Relaxed structures from a DFT study of SiHF2 adsorbed on Ni/Si-terminated NiSi(111)

They can include metastable forms and reference structures, such as a clean host or a free molecule. Learned potentials proposed many of the starting structures, and made any amorphous part.

A slab (F2HNi42Si49), relaxed in rev-vdW-DF2 with the first 51 atoms held:
94
Lattice="12.2077 0 0 -3.6401 9.4845 0 0 0 25" pbc="T T F"
Si 10.925 0.632 6
Si 5.643 3.794 6
Si 0.36 6.955 6
Ni 10.224 2.833 6.214
Ni 4.942 5.995 6.214
Ni -0.341 9.156 6.214
Si 5.426 0.475 6.349
Si 0.144 3.637 6.349
Si 7.069 6.798 6.349
Si 1.746 1.488 6.425
Si 8.671 4.65 6.425
Si 3.389 7.811 6.425
Ni 3.874 2.291 6.56
Ni -1.409 5.453 6.56
Ni 5.516 8.614 6.56
Si 8.455 1.331 6.774
Si 3.172 4.492 6.774
Si -2.11 7.654 6.774
Ni 6.365 2.25 7.511
Ni 1.083 5.412 7.511
Ni 8.008 8.573 7.511
Ni -0.119 1.743 7.78
Ni 6.806 4.905 7.78
Ni 1.523 8.066 7.78
Si 9.998 2.662 8.517
Si 4.716 5.824 8.517
Si -0.567 8.985 8.517
Ni 2.372 1.702 8.731
Ni 9.297 4.863 8.731
Ni 4.015 8.025 8.731
Si 6.102 0.357 8.942
Si 4.499 2.505 8.866
Si 0.82 3.518 8.942
Si -0.783 5.667 8.866
Si 7.745 6.68 8.942
Si 6.142 8.828 8.866
Ni 8.229 1.16 9.077
Ni 2.947 4.321 9.077
Ni -2.336 7.483 9.077
Si 0.603 0.2 9.291
Si 7.528 3.361 9.291
Si 2.246 6.522 9.291
Ni 10.721 1.119 10.028
Ni 5.438 4.28 10.028
Ni 0.156 7.441 10.028
Ni 4.236 0.612 10.296
Ni -1.046 3.773 10.296
Ni 5.879 6.934 10.296
Si 2.147 1.531 11.033
Si 9.072 4.692 11.033
Si 3.789 7.854 11.033
Ni 6.721 0.555 11.232
Ni 1.44 3.72 11.229
Ni 8.35 6.886 11.258
Si 8.857 1.354 11.408
Si 3.579 4.509 11.426
Si -1.71 7.662 11.418
Si 5.168 2.367 11.483
Si -0.116 5.529 11.5
Si 6.81 8.702 11.462
Ni 0.379 0.006 11.578
Ni 7.303 3.172 11.577
Ni 2.027 6.33 11.578
Si -0.315 2.228 11.792
Si 6.604 5.381 11.77
Si 1.321 8.546 11.798
Ni 9.77 3.14 12.542
Ni -0.801 9.457 12.542
Ni 4.476 6.298 12.588
Ni 4.927 8.95 12.823
Ni 3.283 2.606 12.855
Ni -2.013 5.781 12.869
Si 6.561 0.27 13.642
Si 1.276 3.458 13.636
Ni 5.734 2.508 13.705
Ni 0.437 5.691 13.726
Si 8.151 6.61 13.66
Ni 7.363 8.85 13.68
Si 0.926 0.035 13.935
Si 7.867 3.185 13.938
Ni 6.428 4.997 13.943
Si 2.569 6.39 13.947
Si 9.507 1.227 14.018
Ni -0.495 1.865 13.983
Si 4.219 4.38 14.015
Si -1.075 7.565 14.034
Ni 1.129 8.192 13.991
Si 4.204 0.909 14.228
Si -1.083 4.07 14.236
Si 5.788 7.269 14.26
Si 5.329 7.452 16.558
F 4.759 8.928 16.859
F 4.174 6.428 17.018
H 6.496 7.236 17.456

A slab (F2HNi42Si49), relaxed in rev-vdW-DF2 with the first 51 atoms held:
94
Lattice="12.2077 0 0 -3.6401 9.4845 0 0 0 25" pbc="T T F"
Si 10.925 0.632 6
Si 5.643 3.794 6
Si 0.36 6.955 6
Ni 10.224 2.833 6.214
Ni 4.942 5.995 6.214
Ni -0.341 9.156 6.214
Si 5.426 0.475 6.349
Si 0.144 3.637 6.349
Si 7.069 6.798 6.349
Si 1.746 1.488 6.425
Si 8.671 4.65 6.425
Si 3.389 7.811 6.425
Ni 3.874 2.291 6.56
Ni -1.409 5.453 6.56
Ni 5.516 8.614 6.56
Si 8.455 1.331 6.774
Si 3.172 4.492 6.774
Si -2.11 7.654 6.774
Ni 6.365 2.25 7.511
Ni 1.083 5.412 7.511
Ni 8.008 8.573 7.511
Ni -0.119 1.743 7.78
Ni 6.806 4.905 7.78
Ni 1.523 8.066 7.78
Si 9.998 2.662 8.517
Si 4.716 5.824 8.517
Si -0.567 8.985 8.517
Ni 2.372 1.702 8.731
Ni 9.297 4.863 8.731
Ni 4.015 8.025 8.731
Si 6.102 0.357 8.942
Si 4.499 2.505 8.866
Si 0.82 3.518 8.942
Si -0.783 5.667 8.866
Si 7.745 6.68 8.942
Si 6.142 8.828 8.866
Ni 8.229 1.16 9.077
Ni 2.947 4.321 9.077
Ni -2.336 7.483 9.077
Si 0.603 0.2 9.291
Si 7.528 3.361 9.291
Si 2.246 6.522 9.291
Ni 10.721 1.119 10.028
Ni 5.438 4.28 10.028
Ni 0.156 7.441 10.028
Ni 4.236 0.612 10.296
Ni -1.046 3.773 10.296
Ni 5.879 6.934 10.296
Si 2.147 1.531 11.033
Si 9.072 4.692 11.033
Si 3.789 7.854 11.033
Ni 6.722 0.558 11.228
Ni 8.363 6.878 11.233
Ni 1.425 3.724 11.258
Si 8.862 1.346 11.427
Si 3.572 4.5 11.417
Si -1.708 7.677 11.409
Si 5.167 2.367 11.5
Si -0.116 5.541 11.463
Si 6.81 8.69 11.482
Ni 0.378 0.009 11.576
Ni 7.309 3.169 11.579
Ni 2.021 6.328 11.578
Si -0.32 2.219 11.77
Si 6.602 5.384 11.799
Si 1.327 8.55 11.792
Ni 4.48 6.296 12.543
Ni -0.794 9.463 12.541
Ni 9.759 3.136 12.583
Ni -1.998 5.789 12.823
Ni 3.271 2.619 12.869
Ni 4.927 8.931 12.856
Si 6.56 0.295 13.636
Si 8.202 6.592 13.641
Ni 5.723 2.529 13.725
Si 1.229 3.45 13.662
Ni 0.434 5.687 13.682
Ni 7.378 8.829 13.702
Si 0.945 0.022 13.936
Ni -0.494 1.834 13.942
Si 7.855 3.24 13.945
Si 2.566 6.354 13.936
Si 9.507 1.219 14.018
Si 4.205 4.402 14.035
Ni 6.407 5.033 13.993
Si -1.058 7.55 14.02
Ni 1.15 8.187 13.983
Si 4.201 0.908 14.234
Si 5.844 7.235 14.228
Si -1.141 4.104 14.256
Si 10.511 4.199 16.538
F 9.97 5.675 16.886
H 9.498 3.228 17.034
F -0.359 3.984 17.401

A slab (F2HNi42Si49), relaxed in rev-vdW-DF2 with the first 51 atoms held:
94
Lattice="12.2077 0 0 -3.6401 9.4845 0 0 0 25" pbc="T T F"
Si 10.925 0.632 6
Si 5.643 3.794 6
Si 0.36 6.955 6
Ni 10.224 2.833 6.214
Ni 4.942 5.995 6.214
Ni -0.341 9.156 6.214
Si 5.426 0.475 6.349
Si 0.144 3.637 6.349
Si 7.069 6.798 6.349
Si 1.746 1.488 6.425
Si 8.671 4.65 6.425
Si 3.389 7.811 6.425
Ni 3.874 2.291 6.56
Ni -1.409 5.453 6.56
Ni 5.516 8.614 6.56
Si 8.455 1.331 6.774
Si 3.172 4.492 6.774
Si -2.11 7.654 6.774
Ni 6.365 2.25 7.511
Ni 1.083 5.412 7.511
Ni 8.008 8.573 7.511
Ni -0.119 1.743 7.78
Ni 6.806 4.905 7.78
Ni 1.523 8.066 7.78
Si 9.998 2.662 8.517
Si 4.716 5.824 8.517
Si -0.567 8.985 8.517
Ni 2.372 1.702 8.731
Ni 9.297 4.863 8.731
Ni 4.015 8.025 8.731
Si 6.102 0.357 8.942
Si 4.499 2.505 8.866
Si 0.82 3.518 8.942
Si -0.783 5.667 8.866
Si 7.745 6.68 8.942
Si 6.142 8.828 8.866
Ni 8.229 1.16 9.077
Ni 2.947 4.321 9.077
Ni -2.336 7.483 9.077
Si 0.603 0.2 9.291
Si 7.528 3.361 9.291
Si 2.246 6.522 9.291
Ni 10.721 1.119 10.028
Ni 5.438 4.28 10.028
Ni 0.156 7.441 10.028
Ni 4.236 0.612 10.296
Ni -1.046 3.773 10.296
Ni 5.879 6.934 10.296
Si 2.147 1.531 11.033
Si 9.072 4.692 11.033
Si 3.789 7.854 11.033
Ni 6.724 0.563 11.224
Ni 8.366 6.878 11.23
Ni 1.418 3.715 11.252
Si 8.859 1.369 11.405
Si 3.569 4.504 11.416
Si -1.7 7.687 11.402
Si 5.161 2.37 11.502
Si -0.119 5.546 11.454
Si 6.803 8.692 11.46
Ni -3.262 9.475 11.547
Ni 7.307 3.173 11.582
Ni 2.021 6.332 11.578
Si 6.599 5.384 11.798
Si 1.329 8.554 11.792
Si -0.332 2.209 11.856
Ni 4.483 6.301 12.538
Ni -0.79 9.475 12.528
Ni 9.765 3.15 12.618
Ni -2.02 5.838 12.819
Ni 4.918 8.928 12.838
Ni 3.26 2.631 12.87
Si 6.55 0.317 13.625
Si 1.227 3.506 13.624
Si 8.174 6.61 13.632
Ni 5.707 2.544 13.727
Ni 0.441 5.735 13.673
Ni 7.362 8.834 13.674
Si 0.931 0.023 13.89
Si 2.581 6.391 13.94
Si 9.458 1.212 13.955
Si 7.833 3.252 13.961
Si 4.19 4.42 14.04
Ni 6.396 5.048 13.991
Si -1.054 7.598 14.032
Ni 1.151 8.213 13.988
Ni -0.515 1.885 14.144
Si 4.183 0.926 14.242
Si -1.189 4.273 14.242
Si 5.819 7.248 14.244
H -0.469 1.708 15.822
Si -1.029 3.142 16.22
F 9.876 2.806 17.091
F 0.096 3.639 17.246

A slab (F2HNi42Si49), relaxed in rev-vdW-DF2 with the first 51 atoms held:
94
Lattice="12.2077 0 0 -3.6401 9.4845 0 0 0 25" pbc="T T F"
Si 10.925 0.632 6
Si 5.643 3.794 6
Si 0.36 6.955 6
Ni 10.224 2.833 6.214
Ni 4.942 5.995 6.214
Ni -0.341 9.156 6.214
Si 5.426 0.475 6.349
Si 0.144 3.637 6.349
Si 7.069 6.798 6.349
Si 1.746 1.488 6.425
Si 8.671 4.65 6.425
Si 3.389 7.811 6.425
Ni 3.874 2.291 6.56
Ni -1.409 5.453 6.56
Ni 5.516 8.614 6.56
Si 8.455 1.331 6.774
Si 3.172 4.492 6.774
Si -2.11 7.654 6.774
Ni 6.365 2.25 7.511
Ni 1.083 5.412 7.511
Ni 8.008 8.573 7.511
Ni -0.119 1.743 7.78
Ni 6.806 4.905 7.78
Ni 1.523 8.066 7.78
Si 9.998 2.662 8.517
Si 4.716 5.824 8.517
Si -0.567 8.985 8.517
Ni 2.372 1.702 8.731
Ni 9.297 4.863 8.731
Ni 4.015 8.025 8.731
Si 6.102 0.357 8.942
Si 4.499 2.505 8.866
Si 0.82 3.518 8.942
Si -0.783 5.667 8.866
Si 7.745 6.68 8.942
Si 6.142 8.828 8.866
Ni 8.229 1.16 9.077
Ni 2.947 4.321 9.077
Ni -2.336 7.483 9.077
Si 0.603 0.2 9.291
Si 7.528 3.361 9.291
Si 2.246 6.522 9.291
Ni 10.721 1.119 10.028
Ni 5.438 4.28 10.028
Ni 0.156 7.441 10.028
Ni 4.236 0.612 10.296
Ni -1.046 3.773 10.296
Ni 5.879 6.934 10.296
Si 2.147 1.531 11.033
Si 9.072 4.692 11.033
Si 3.789 7.854 11.033
Ni 6.722 0.559 11.229
Ni 8.364 6.878 11.232
Ni 1.424 3.724 11.259
Si 8.862 1.348 11.426
Si 3.572 4.5 11.418
Si -1.708 7.677 11.409
Si 5.167 2.367 11.5
Si -0.116 5.541 11.462
Si 6.811 8.69 11.483
Ni 0.378 0.01 11.577
Ni 7.309 3.168 11.578
Ni 2.021 6.329 11.578
Si -0.322 2.219 11.769
Si 6.603 5.384 11.798
Si 1.327 8.55 11.792
Ni 4.481 6.296 12.542
Ni -0.795 9.463 12.542
Ni 9.758 3.137 12.589
Ni -1.998 5.789 12.824
Ni 3.27 2.619 12.869
Ni 4.926 8.929 12.855
Si 6.559 0.297 13.636
Si 8.202 6.593 13.64
Ni 5.72 2.529 13.726
Si 1.227 3.448 13.662
Ni 0.438 5.688 13.68
Ni 7.375 8.831 13.705
Si 0.942 0.023 13.938
Ni -0.497 1.835 13.943
Si 7.851 3.23 13.948
Si 2.569 6.357 13.935
Si 9.502 1.218 14.015
Si 4.207 4.403 14.034
Ni 6.41 5.031 13.991
Si -1.057 7.551 14.018
Ni 1.149 8.188 13.983
Si 4.199 0.908 14.236
Si 5.845 7.233 14.229
Si -1.137 4.108 14.259
Si -1.593 4.287 16.558
F -2.182 5.756 16.86
F 9.476 3.248 17.023
H -0.417 4.086 17.447

A slab (F2HNi42Si49), relaxed in rev-vdW-DF2 with the first 51 atoms held:
94
Lattice="12.2077 0 0 -3.6401 9.4845 0 0 0 25" pbc="T T F"
Si 10.925 0.632 6
Si 5.643 3.794 6
Si 0.36 6.955 6
Ni 10.224 2.833 6.214
Ni 4.942 5.995 6.214
Ni -0.341 9.156 6.214
Si 5.426 0.475 6.349
Si 0.144 3.637 6.349
Si 7.069 6.798 6.349
Si 1.746 1.488 6.425
Si 8.671 4.65 6.425
Si 3.389 7.811 6.425
Ni 3.874 2.291 6.56
Ni -1.409 5.453 6.56
Ni 5.516 8.614 6.56
Si 8.455 1.331 6.774
Si 3.172 4.492 6.774
Si -2.11 7.654 6.774
Ni 6.365 2.25 7.511
Ni 1.083 5.412 7.511
Ni 8.008 8.573 7.511
Ni -0.119 1.743 7.78
Ni 6.806 4.905 7.78
Ni 1.523 8.066 7.78
Si 9.998 2.662 8.517
Si 4.716 5.824 8.517
Si -0.567 8.985 8.517
Ni 2.372 1.702 8.731
Ni 9.297 4.863 8.731
Ni 4.015 8.025 8.731
Si 6.102 0.357 8.942
Si 4.499 2.505 8.866
Si 0.82 3.518 8.942
Si -0.783 5.667 8.866
Si 7.745 6.68 8.942
Si 6.142 8.828 8.866
Ni 8.229 1.16 9.077
Ni 2.947 4.321 9.077
Ni -2.336 7.483 9.077
Si 0.603 0.2 9.291
Si 7.528 3.361 9.291
Si 2.246 6.522 9.291
Ni 10.721 1.119 10.028
Ni 5.438 4.28 10.028
Ni 0.156 7.441 10.028
Ni 4.236 0.612 10.296
Ni -1.046 3.773 10.296
Ni 5.879 6.934 10.296
Si 2.147 1.531 11.033
Si 9.072 4.692 11.033
Si 3.789 7.854 11.033
Ni 1.439 3.717 11.232
Ni 8.365 6.882 11.229
Ni 6.707 0.563 11.259
Si 8.855 1.339 11.418
Si 3.575 4.516 11.409
Si -1.703 7.67 11.426
Si 5.167 2.379 11.462
Si -0.115 5.529 11.482
Si 6.809 8.69 11.5
Ni 0.384 0.007 11.578
Ni 7.304 3.167 11.578
Ni 2.021 6.333 11.577
Si -0.322 2.223 11.798
Si 6.61 5.389 11.792
Si 1.321 8.542 11.769
Ni 9.764 3.134 12.542
Ni 4.488 6.302 12.542
Ni -0.807 9.46 12.589
Ni 3.285 2.627 12.823
Ni -1.999 5.767 12.855
Ni 4.912 8.943 12.869
Si 1.279 3.431 13.642
Si 8.202 6.619 13.636
Si 6.509 0.287 13.66
Ni 5.72 2.527 13.68
Ni 0.451 5.669 13.705
Ni 7.362 8.852 13.726
Si 0.926 0.068 13.948
Si 7.851 3.196 13.934
Si 2.585 6.346 13.938
Ni 1.145 8.158 13.943
Si 9.49 1.242 14.034
Ni -0.514 1.869 13.991
Si 4.224 4.388 14.018
Ni 6.431 5.027 13.983
Si -1.063 7.541 14.015
Si -1.079 4.071 14.228
Si 5.842 7.231 14.236
Si 4.146 0.947 14.26
Si 3.686 1.123 16.558
F 3.108 2.596 16.862
F 2.539 0.091 17.016
H 4.854 0.914 17.458
